Relaxed structures from a DFT study of the (33-62) twin boundary in WC-type MoP

They can include metastable forms and reference structures, such as a clean host or a free molecule. Learned potentials proposed many of the starting structures, and made any amorphous part.

One form of the boundary (46 Mo and 46 P atoms), relaxed in r2SCAN:
92
Lattice="5.6036 0 0 0 10.0774 0 0 0 24.0013" pbc="T T T"
P 2.97 2.519 0.011
Mo 3.903 7.558 0.011
Mo 1.099 1.015 0.514
P 0.184 6.06 0.546
P 2.977 9.582 1.01
Mo 3.914 4.559 1.061
Mo 1.105 8.085 1.542
P 0.168 3.05 1.553
Mo 3.902 1.533 2.014
P 2.983 6.562 2.077
P 0.133 0.017 2.542
Mo 1.115 5.057 2.622
P 2.97 3.562 3.085
Mo 3.887 8.585 3.064
Mo 1.095 2.022 3.524
P 0.207 7.132 3.604
P 2.945 0.53 4.004
Mo 3.987 5.594 4.101
Mo 1.132 9.102 4.526
P 0.169 3.971 4.709
Mo 3.954 2.524 4.94
P 2.944 7.56 5.153
P 0.136 0.942 5.737
Mo 2.041 4.718 5.897
Mo 3.562 9.757 6.126
P 5.468 5.98 6.286
P 2.659 2.522 6.869
Mo 1.65 7.563 7.083
P 5.434 9.01 7.313
Mo 4.472 4.064 7.497
Mo 1.616 0.556 7.922
P 2.659 5.568 8.018
P 5.396 2.093 8.418
Mo 4.508 7.061 8.499
P 2.634 8.601 8.938
Mo 1.717 3.547 8.959
Mo 4.488 0.018 9.401
P 5.471 5.055 9.481
P 2.62 1.524 9.946
Mo 1.701 6.571 10.009
Mo 4.499 3.047 10.48
P 5.436 8.089 10.47
P 2.626 4.543 11.013
Mo 1.69 9.598 10.962
P 5.42 1.021 11.477
Mo 4.504 6.054 11.509
Mo 1.701 2.519 12.012
P 2.633 7.558 12.012
P 5.42 4.017 12.546
Mo 4.504 9.062 12.514
P 2.626 0.495 13.011
Mo 1.69 5.519 13.062
Mo 4.499 1.992 13.543
P 5.436 7.027 13.554
Mo 1.701 8.545 14.014
P 2.62 3.515 14.078
P 5.471 10.061 14.543
Mo 4.488 5.02 14.623
Mo 1.717 1.492 15.064
P 2.634 6.515 15.085
Mo 4.508 8.055 15.525
P 5.396 2.945 15.605
P 2.659 9.548 16.005
Mo 1.616 4.483 16.102
Mo 4.472 0.975 16.527
P 5.434 6.106 16.71
Mo 1.65 7.553 16.941
P 2.659 2.517 17.154
P 5.468 9.136 17.737
Mo 3.562 5.359 17.898
Mo 2.041 0.321 18.127
P 0.136 4.097 18.287
P 2.944 7.556 18.87
Mo 3.954 2.515 19.083
P 0.169 1.067 19.314
Mo 1.132 6.014 19.497
Mo 3.987 9.522 19.922
P 2.945 4.509 20.019
P 0.207 7.984 20.419
Mo 1.095 3.016 20.499
P 2.97 1.477 20.939
Mo 3.887 6.531 20.96
Mo 1.115 10.059 21.402
P 0.133 5.022 21.482
P 2.983 8.554 21.947
Mo 3.902 3.506 22.01
P 0.168 1.989 22.47
Mo 1.105 7.031 22.481
Mo 3.914 0.48 22.962
P 2.977 5.534 23.013
Mo 1.099 4.023 23.51
P 0.184 9.056 23.478

One form of the boundary (48 Mo and 48 P atoms), relaxed in r2SCAN:
96
Lattice="5.6036 0 0 0 10.0774 0 0 0 24.9488" pbc="T T T"
P 0.011 4.28 0.304
Mo 0.936 9.334 0.251
P 2.804 7.81 0.749
Mo 3.731 2.783 0.766
P 5.596 1.299 1.269
Mo 0.93 6.314 1.307
Mo 3.731 9.84 1.747
P 2.803 4.808 1.801
P 5.589 8.34 2.293
Mo 0.941 3.317 2.354
P 2.793 1.783 2.768
Mo 3.741 6.816 2.804
Mo 0.939 0.29 3.251
P 0.017 5.332 3.411
Mo 3.714 3.78 3.844
P 2.794 8.835 3.76
Mo 0.992 7.382 4.347
P 5.567 2.297 4.402
Mo 3.714 0.733 4.709
P 2.876 5.854 4.914
P 0.067 9.441 5.327
Mo 0.982 4.248 5.392
P 2.474 2.361 5.749
Mo 3.784 7.901 5.765
Mo 4.621 2.862 6.71
P 0.328 7.4 6.725
P 2.735 4.402 7.147
Mo 1.82 9.287 7.083
P 5.53 0.816 7.561
Mo 4.691 5.772 7.766
Mo 1.81 2.343 8.127
P 2.838 7.335 8.072
Mo 4.692 8.818 8.63
P 0.008 3.797 8.715
P 2.785 0.293 9.063
Mo 1.863 5.329 9.224
Mo 4.664 1.777 9.67
P 0.009 6.822 9.706
Mo 1.861 8.356 10.121
P 2.816 3.301 10.181
Mo 4.674 4.801 10.728
P 5.602 9.847 10.673
Mo 1.871 1.276 11.167
P 2.809 6.338 11.206
P 5.601 2.771 11.725
Mo 4.674 7.822 11.708
Mo 1.866 4.296 12.224
P 2.79 9.319 12.171
Mo 4.668 0.743 12.725
P 5.592 5.797 12.778
P 2.799 2.268 13.224
Mo 1.873 7.294 13.241
P 0.007 8.778 13.743
Mo 4.673 3.763 13.782
Mo 1.872 0.237 14.221
P 2.8 5.269 14.276
P 0.014 1.738 14.767
Mo 4.662 6.76 14.828
P 2.811 8.294 15.243
Mo 1.862 3.261 15.279
Mo 4.665 9.787 15.725
P 5.586 4.745 15.886
P 2.81 1.242 16.234
Mo 1.89 6.298 16.319
Mo 4.612 2.695 16.822
P 0.037 7.781 16.877
Mo 1.889 9.344 17.183
P 2.728 4.223 17.388
P 5.537 0.636 17.802
Mo 4.622 5.829 17.866
Mo 1.819 2.177 18.239
P 3.13 7.716 18.224
P 5.275 2.678 19.199
Mo 0.982 7.215 19.184
Mo 3.784 0.791 19.557
P 2.869 5.675 19.622
P 0.074 9.262 20.035
Mo 0.913 4.306 20.24
P 2.765 2.742 20.547
Mo 3.793 7.734 20.602
Mo 0.912 1.259 21.105
P 5.596 6.281 21.189
P 2.819 9.784 21.538
Mo 3.741 4.749 21.698
Mo 0.94 8.3 22.145
P 5.595 3.255 22.181
Mo 3.743 1.722 22.595
P 2.788 6.776 22.656
P 0.002 0.231 23.148
Mo 0.929 5.276 23.202
Mo 3.732 8.802 23.642
P 2.795 3.74 23.68
Mo 0.929 2.255 24.183
P 0.002 7.306 24.2
P 2.813 0.758 24.645
Mo 3.737 5.782 24.698

One form of the boundary (92 Mo and 92 P atoms), relaxed in r2SCAN:
184
Lattice="11.2072 0 0 0 10.0774 0 0 0 23.9602" pbc="T T T"
P 3.001 4.282 0.245
P 8.605 4.29 0.188
Mo 9.523 9.317 0.207
Mo 3.929 9.335 0.288
Mo 1.13 2.772 0.73
Mo 6.717 2.795 0.737
P 0.195 7.818 0.74
P 5.782 7.826 0.763
P 8.581 1.264 1.221
Mo 9.518 6.318 1.218
P 3.013 1.289 1.302
Mo 3.906 6.306 1.27
P 0.165 4.793 1.73
P 5.772 4.828 1.733
Mo 1.159 9.847 1.774
Mo 6.701 9.847 1.846
P 8.569 8.353 2.232
Mo 3.926 3.293 2.312
Mo 9.498 3.309 2.263
P 3.001 8.318 2.318
P 0.182 1.796 2.734
Mo 6.72 6.809 2.747
P 5.826 1.828 2.836
Mo 1.114 6.818 2.761
Mo 9.564 0.294 3.197
P 2.938 5.293 3.297
P 8.6 5.332 3.28
Mo 3.957 0.289 3.405
Mo 6.779 3.823 3.705
Mo 1.05 3.778 3.76
P 0.142 8.891 3.769
P 5.834 8.754 3.983
Mo 9.55 7.392 4.151
P 8.541 2.192 4.271
Mo 3.883 7.297 4.322
P 2.969 2.361 4.376
P 0.044 5.756 4.708
Mo 1.132 0.764 4.751
P 5.848 5.793 4.943
Mo 7.667 9.847 5.128
P 2.786 9.198 5.235
Mo 9.474 4.202 5.287
Mo 3.753 4.375 5.421
P 5.639 1.171 5.471
Mo 1.027 7.716 5.654
P 0.079 2.685 5.797
P 8.327 7.718 6.125
Mo 7.379 2.676 6.273
P 2.767 6.214 6.467
Mo 4.655 9.415 6.529
Mo 10.133 9.24 6.633
P 5.627 4.161 6.709
Mo 0.739 4.812 6.802
P 2.57 0.762 6.986
P 8.355 0.719 7.225
Mo 7.281 5.803 7.184
Mo 4.532 2.257 7.625
P 11.066 7.231 7.648
P 5.444 7.399 7.567
Mo 10.06 2.357 7.764
P 2.585 3.724 7.937
P 8.257 3.848 8.168
Mo 7.358 8.819 8.182
Mo 1.628 8.862 8.207
Mo 4.462 5.325 8.536
P 11.014 0.296 8.627
P 5.474 0.255 8.656
Mo 10.041 5.336 8.723
P 2.591 6.868 9.076
Mo 1.685 1.777 9.158
Mo 7.301 1.777 9.188
P 8.215 6.835 9.209
P 5.41 3.276 9.635
Mo 4.488 8.331 9.635
Mo 10.114 8.35 9.647
P 11.044 3.321 9.676
Mo 1.707 4.812 10.068
Mo 7.253 4.805 10.173
P 8.233 9.828 10.223
P 2.644 9.874 10.168
Mo 4.5 1.264 10.683
Mo 10.092 1.283 10.687
P 5.389 6.316 10.653
P 11.042 6.316 10.685
P 2.62 2.788 11.148
P 8.213 2.778 11.208
Mo 1.703 7.837 11.159
Mo 7.263 7.812 11.231
Mo 4.479 4.278 11.672
Mo 10.083 4.298 11.693
P 5.402 9.323 11.735
P 11.012 9.33 11.694
Mo 1.685 0.761 12.187
P 2.602 5.787 12.168
P 8.207 5.795 12.225
Mo 7.278 0.742 12.269
P 5.425 2.252 12.743
P 11.012 2.26 12.72
Mo 4.49 7.282 12.717
Mo 10.077 7.306 12.71
Mo 1.69 3.76 13.198
Mo 7.301 3.771 13.25
P 2.626 8.813 13.201
P 8.195 8.788 13.282
P 5.435 5.249 13.713
P 11.042 5.284 13.71
Mo 4.506 0.231 13.826
Mo 10.049 0.231 13.754
P 2.638 1.724 14.212
Mo 1.709 6.768 14.243
P 8.206 1.759 14.298
Mo 7.282 6.784 14.292
Mo 4.487 3.268 14.727
Mo 10.094 3.26 14.741
P 11.026 8.281 14.714
P 5.381 8.249 14.817
Mo 1.643 9.783 15.177
P 2.607 4.745 15.26
P 8.269 4.784 15.277
Mo 7.251 9.789 15.385
P 11.065 1.186 15.749
Mo 4.428 6.254 15.685
Mo 10.157 6.299 15.74
P 5.373 1.323 15.963
Mo 1.658 2.686 16.131
Mo 7.324 2.781 16.303
P 2.666 7.885 16.251
P 8.238 7.716 16.356
P 11.163 4.321 16.688
Mo 10.075 9.313 16.731
P 5.36 4.284 16.923
Mo 3.54 0.23 17.108
P 8.422 0.879 17.215
Mo 1.733 5.876 17.267
Mo 7.454 5.702 17.401
P 5.568 8.906 17.451
Mo 10.18 2.362 17.634
P 11.128 7.392 17.777
P 2.88 2.359 18.106
Mo 3.828 7.401 18.253
P 8.44 3.864 18.447
Mo 6.552 0.662 18.51
Mo 1.074 0.838 18.614
P 5.58 5.916 18.689
Mo 10.468 5.265 18.783
P 8.637 9.315 18.966
Mo 3.927 4.275 19.164
P 2.852 9.358 19.206
P 5.763 2.678 19.547
P 0.141 2.846 19.628
Mo 6.675 7.82 19.605
Mo 1.147 7.721 19.744
P 8.622 6.353 19.917
P 2.95 6.229 20.148
Mo 9.579 1.215 20.187
Mo 3.849 1.259 20.162
Mo 6.745 4.752 20.516
P 0.193 9.781 20.608
P 5.734 9.822 20.636
Mo 1.167 4.742 20.703
P 8.616 3.209 21.056
Mo 9.522 8.3 21.138
P 2.992 3.242 21.189
Mo 3.906 8.301 21.169
Mo 1.094 1.728 21.628
Mo 6.719 1.746 21.615
P 5.797 6.801 21.615
P 0.163 6.757 21.656
Mo 9.5 5.265 22.048
P 8.563 0.203 22.148
P 2.974 0.249 22.203
Mo 3.954 5.273 22.153
P 5.819 3.761 22.633
P 0.166 3.761 22.665
Mo 1.115 8.794 22.668
Mo 6.707 8.813 22.663
Mo 9.504 2.241 23.139
P 8.587 7.29 23.128
Mo 3.944 2.266 23.211
P 2.995 7.299 23.189
P 0.195 0.748 23.674
P 5.805 0.754 23.716
Mo 1.124 5.779 23.673
Mo 6.729 5.8 23.652

One form of the boundary (48 Mo and 48 P atoms), relaxed in r2SCAN:
96
Lattice="5.6036 0 0 0 10.0774 0 0 0 25.0832" pbc="T T T"
P 2.968 4.01 0.299
Mo 3.888 9.085 0.265
P 0.159 7.58 0.732
Mo 1.093 2.515 0.781
P 2.967 1.015 1.323
Mo 3.89 6.07 1.285
P 0.156 4.549 1.768
Mo 1.083 9.594 1.789
Mo 3.914 3.03 2.337
P 2.946 8.112 2.304
Mo 1.086 6.585 2.761
P 0.162 1.512 2.85
P 2.941 5.049 3.273
Mo 3.885 0.017 3.377
Mo 1.09 3.562 3.828
P 0.135 8.595 3.81
Mo 3.897 7.053 4.291
P 2.901 2.062 4.443
Mo 1.083 0.494 4.836
P 0.215 5.622 4.794
Mo 4.004 4.015 5.225
P 2.996 9.037 5.496
Mo 1.065 7.618 5.783
P 5.354 2.008 5.997
P 2.868 5.895 6.198
Mo 1.803 3.085 6.762
Mo 4.695 9.787 7.031
P 5.421 4.536 7.229
P 2.62 0.982 7.6
Mo 1.571 6.035 8.025
P 5.383 7.664 7.967
Mo 4.473 2.567 8.215
Mo 1.668 9.075 8.713
P 2.652 4.036 8.815
P 5.461 0.535 9.173
Mo 4.472 5.586 9.272
Mo 1.738 2.018 9.745
P 2.659 7.127 9.803
P 5.462 3.549 10.24
Mo 4.523 8.615 10.187
P 2.649 0 10.737
Mo 1.706 5.054 10.828
Mo 4.515 1.529 11.226
P 5.442 6.603 11.258
P 2.646 3.012 11.791
Mo 1.704 8.089 11.803
Mo 4.508 4.551 12.273
P 5.426 9.582 12.263
Mo 1.715 0.992 12.806
P 2.635 6.068 12.84
P 5.444 2.497 13.274
Mo 4.511 7.562 13.323
Mo 1.714 4.008 13.827
P 2.636 9.062 13.864
Mo 4.52 0.484 14.331
P 5.448 5.528 14.31
P 2.658 1.965 14.845
Mo 1.69 7.047 14.879
Mo 4.518 3.493 15.302
P 5.442 8.565 15.392
P 2.663 5.028 15.815
Mo 1.718 10.06 15.918
P 5.469 1.482 16.352
Mo 4.514 6.515 16.369
Mo 1.707 3.024 16.832
P 2.702 8.016 16.985
P 5.389 4.456 17.336
Mo 4.52 9.583 17.378
Mo 1.6 6.062 17.766
P 2.608 1.04 18.038
Mo 4.538 2.459 18.325
P 0.25 8.069 18.539
P 2.736 4.182 18.739
Mo 3.801 6.992 19.304
Mo 0.909 0.29 19.572
P 0.183 5.541 19.77
P 2.983 9.096 20.142
P 0.221 2.413 20.509
Mo 4.033 4.042 20.567
Mo 1.13 7.511 20.757
Mo 3.935 1.003 21.254
P 2.952 6.041 21.356
P 0.142 9.542 21.715
Mo 1.132 4.492 21.813
P 2.945 2.95 22.344
Mo 3.866 8.06 22.287
Mo 1.081 1.463 22.729
P 0.142 6.528 22.782
P 2.955 0 23.278
Mo 3.898 5.024 23.37
P 0.161 3.474 23.799
Mo 1.089 8.549 23.768
Mo 3.899 1.988 24.344
P 2.958 7.065 24.333
P 0.178 0.496 24.805
Mo 1.096 5.526 24.814

The cleaved cell (46 Mo and 46 P atoms, net moment 2.8 μB), relaxed in r2SCAN:
92
Lattice="5.6036 0 0 0 10.0774 0 0 0 37.0013" pbc="T T F"
P 0.017 2.725 6.854
P 2.836 9.286 7.358
Mo 1.494 4.475 7.49
P 5.312 6.1 7.63
Mo 4.429 0.994 7.927
P 2.577 2.529 8.268
Mo 1.643 7.545 8.408
Mo 4.516 4.004 8.809
P 5.401 9.076 8.779
Mo 1.693 0.472 9.333
P 2.656 5.53 9.292
P 5.437 1.978 9.849
Mo 4.491 7.027 9.831
Mo 1.696 3.507 10.329
P 2.636 8.525 10.34
P 5.438 5.018 10.83
Mo 4.497 10.041 10.854
P 2.627 1.489 11.346
Mo 1.701 6.51 11.354
Mo 4.498 2.988 11.869
P 5.433 8.021 11.868
P 2.621 4.491 12.384
Mo 1.698 9.534 12.36
P 5.426 0.955 12.894
Mo 4.5 5.992 12.887
Mo 1.696 2.464 13.406
P 2.627 7.488 13.385
P 5.42 3.96 13.933
Mo 4.501 8.998 13.916
P 2.63 0.437 14.404
Mo 1.688 5.464 14.441
Mo 4.5 1.935 14.94
P 5.436 6.966 14.944
Mo 1.705 8.487 15.4
P 2.623 3.458 15.463
P 5.47 9.996 15.939
Mo 4.488 4.961 16.013
Mo 1.716 1.437 16.45
P 2.633 6.452 16.467
Mo 4.505 7.988 16.927
P 5.395 2.888 16.999
P 2.658 9.493 17.392
Mo 1.616 4.427 17.483
Mo 4.477 0.917 17.925
P 5.445 6.043 18.101
Mo 1.649 7.499 18.324
P 2.654 2.459 18.535
P 5.462 9.07 19.127
Mo 3.561 5.328 19.28
Mo 2.024 0.275 19.508
P 0.13 4.045 19.67
P 2.93 7.513 20.26
Mo 3.94 2.468 20.466
P 0.151 1.02 20.693
Mo 1.113 5.969 20.876
Mo 3.975 9.475 21.309
P 2.933 4.464 21.395
P 0.195 7.938 21.8
Mo 1.085 2.967 21.873
P 2.956 1.427 22.322
Mo 3.874 6.485 22.337
Mo 1.103 10.01 22.777
P 0.121 4.973 22.865
P 2.974 8.505 23.337
Mo 3.889 3.459 23.387
P 0.158 1.946 23.85
Mo 1.091 6.985 23.858
Mo 3.904 0.437 24.348
P 2.966 5.499 24.395
Mo 1.088 3.982 24.898
P 0.171 9.016 24.864
P 2.972 2.47 25.407
Mo 3.885 7.521 25.409
Mo 1.096 0.967 25.892
P 0.157 6.022 25.918
Mo 3.893 4.511 26.436
P 2.96 9.546 26.41
P 0.159 2.977 26.929
Mo 1.073 8.039 26.934
Mo 3.88 1.49 27.44
P 2.93 6.52 27.496
P 0.111 10.06 27.933
Mo 1.069 5.018 27.96
P 2.905 3.502 28.438
Mo 3.897 8.542 28.391
Mo 1.118 1.984 28.886
P 0.175 7.074 29.1
Mo 4.091 5.385 29.268
P 3.112 0.413 29.677
Mo 1.213 9.088 29.709
Mo 4.131 2.511 30.128
P 0.398 3.951 30.147

The cleaved cell (46 Mo and 46 P atoms, net moment 1.4 μB), relaxed in r2SCAN:
92
Lattice="5.6036 0 0 0 10.0774 0 0 0 37.0013" pbc="T T F"
P 5.286 5.958 6.726
Mo 1.571 4.518 6.757
P 2.683 2.464 7.391
Mo 1.469 7.488 7.626
P 5.361 9.213 7.758
Mo 4.496 4.061 8.011
P 2.695 5.602 8.448
Mo 1.627 0.536 8.506
P 5.398 2.059 8.888
Mo 4.545 7.102 8.9
P 2.653 8.615 9.372
Mo 1.698 3.558 9.456
Mo 4.501 0.027 9.955
P 5.439 5.066 9.975
Mo 1.701 6.588 10.45
P 2.638 1.533 10.454
Mo 4.507 3.044 10.98
P 5.445 8.092 10.951
Mo 1.708 9.601 11.448
P 2.621 4.562 11.493
P 5.443 1.027 11.986
Mo 4.504 6.061 11.994
Mo 1.707 2.529 12.518
P 2.632 7.559 12.48
P 5.427 4.025 13.037
Mo 4.512 9.065 13.001
P 2.636 0.499 13.501
Mo 1.693 5.528 13.55
Mo 4.508 1.999 14.038
P 5.443 7.036 14.045
Mo 1.71 8.551 14.501
P 2.633 3.521 14.569
P 5.476 10.062 15.033
Mo 4.497 5.028 15.113
Mo 1.725 1.498 15.557
P 2.642 6.522 15.573
Mo 4.515 8.057 16.025
P 5.404 2.952 16.096
P 2.665 9.554 16.496
Mo 1.622 4.491 16.587
Mo 4.481 0.982 17.017
P 5.443 6.11 17.205
Mo 1.655 7.56 17.429
P 2.666 2.525 17.638
P 5.467 9.137 18.226
Mo 3.566 5.372 18.387
Mo 2.039 0.333 18.614
P 0.137 4.099 18.775
P 2.938 7.564 19.363
Mo 3.95 2.521 19.573
P 0.162 1.071 19.796
Mo 1.124 6.021 19.984
Mo 3.983 9.53 20.414
P 2.94 4.515 20.506
P 0.201 7.99 20.906
Mo 1.09 3.018 20.977
P 2.963 1.483 21.428
Mo 3.88 6.537 21.444
Mo 1.108 10.067 21.889
P 0.129 5.023 21.969
P 2.972 8.56 22.432
Mo 3.895 3.512 22.5
P 0.162 1.997 22.956
Mo 1.097 7.038 22.964
Mo 3.912 0.49 23.452
P 2.969 5.537 23.5
Mo 1.093 4.026 24
P 0.178 9.063 23.964
P 2.972 2.521 24.521
Mo 3.898 7.568 24.484
Mo 1.101 1.022 25.007
P 0.162 6.065 25.015
P 2.983 9.601 25.509
Mo 3.896 4.562 25.553
Mo 1.098 8.083 26.021
P 0.16 3.054 26.05
P 2.967 6.572 26.547
Mo 3.904 1.55 26.552
P 0.166 0.028 27.026
Mo 1.104 5.066 27.046
Mo 3.907 8.596 27.545
P 2.952 3.576 27.629
Mo 1.059 2.063 28.101
P 0.207 7.097 28.114
Mo 3.978 5.575 28.496
P 2.91 0.564 28.554
Mo 1.109 9.099 28.99
P 0.243 4.174 29.243
Mo 4.136 2.449 29.375
P 2.922 7.503 29.61
Mo 4.034 9.557 30.244
P 0.319 0.92 30.275
